Relaxed crystal structures

Cs2AuCl (P4/mmm), relaxed in r2SCAN+rVV10:
{"group": "P4/mmm", "cell": {"a": 5.89, "c": 4.095}, "sites": [["Au", "1a", 0, 0, 0], ["Cl", "1c", 0.5, 0.5, 0], ["Cs", "2e", 0, 0.5, 0.5]]}

Cs2NaAuF6 (I4/mmm), relaxed in r2SCAN+rVV10:
{"group": "I4/mmm", "cell": {"a": 6.004, "c": 9.816}, "sites": [["Cs", "4d", 0, 0.5, 0.25], ["Au", "2a", 0, 0, 0], ["Na", "2b", 0, 0, 0.5], ["F", "8h", 0.2287, 0.2287, 0], ["F", "4e", 0, 0, 0.2773]]}

Cs2KAuF6 (I4/mmm), relaxed in r2SCAN+rVV10:
{"group": "I4/mmm", "cell": {"a": 6.247, "c": 10.262}, "sites": [["Cs", "4d", 0, 0.5, 0.25], ["Au", "2a", 0, 0, 0], ["K", "2b", 0, 0, 0.5], ["F", "8h", 0.2192, 0.2192, 0], ["F", "4e", 0, 0, 0.2578]]}

Cs2RbAuF6 (I4/mmm), relaxed in r2SCAN+rVV10:
{"group": "I4/mmm", "cell": {"a": 6.386, "c": 10.488}, "sites": [["Cs", "4d", 0, 0.5, 0.25], ["Au", "2a", 0, 0, 0], ["Rb", "2b", 0, 0, 0.5], ["F", "8h", 0.2142, 0.2142, 0], ["F", "4e", 0, 0, 0.2509]]}

Cs2KAuF6 (P4/mmm), relaxed in r2SCAN+rVV10:
{"group": "P4/mmm", "cell": {"a": 6.247, "c": 5.117}, "sites": [["Au", "1a", 0, 0, 0], ["K", "1c", 0.5, 0.5, 0], ["Cs", "2e", 0, 0.5, 0.5], ["F", "4j", 0.2198, 0.2198, 0], ["F", "1b", 0, 0, 0.5], ["F", "1d", 0.5, 0.5, 0.5]]}

Cs2NaAuF6 (P4/mmm), relaxed in r2SCAN+rVV10:
{"group": "P4/mmm", "cell": {"a": 5.968, "c": 4.993}, "sites": [["Cs", "2e", 0, 0.5, 0.5], ["Na", "1a", 0, 0, 0], ["Au", "1c", 0.5, 0.5, 0], ["F", "1b", 0, 0, 0.5], ["F", "1d", 0.5, 0.5, 0.5], ["F", "4j", 0.2683, 0.2683, 0]]}

Cs2AuF5 (P4/mmm), relaxed in r2SCAN+rVV10:
{"group": "P4/mmm", "cell": {"a": 5.932, "c": 4.984}, "sites": [["Au", "1a", 0, 0, 0], ["Cs", "2e", 0, 0.5, 0.5], ["F", "4j", 0.2332, 0.2332, 0], ["F", "1b", 0, 0, 0.5]]}

Cs2KAuF6 (P4/m), relaxed in r2SCAN+rVV10:
{"group": "P4/m", "cell": {"a": 6.145, "c": 5.25}, "sites": [["Au", "1a", 0, 0, 0], ["K", "1c", 0.5, 0.5, 0], ["Cs", "2f", 0, 0.5, 0.5], ["F", "4j", 0.2756, 0.1548, 0], ["F", "1b", 0, 0, 0.5], ["F", "1d", 0.5, 0.5, 0.5]]}

Cs2KAuF6 (P4/m), relaxed in r2SCAN:
{"group": "P4/m", "cell": {"a": 6.2, "c": 5.315}, "sites": [["Au", "1a", 0, 0, 0], ["K", "1c", 0.5, 0.5, 0], ["Cs", "2f", 0, 0.5, 0.5], ["F", "4j", 0.2724, 0.1553, 0], ["F", "1b", 0, 0, 0.5], ["F", "1d", 0.5, 0.5, 0.5]]}

AgAuF4 (I4/mcm), relaxed in r2SCAN+rVV10:
{"group": "I4/mcm", "cell": {"a": 5.668, "c": 10.697}, "sites": [["Ag", "4a", 0, 0, 0.25], ["Au", "4d", 0, 0.5, 0], ["F", "16l", 0.1728, 0.6728, 0.1282]]}
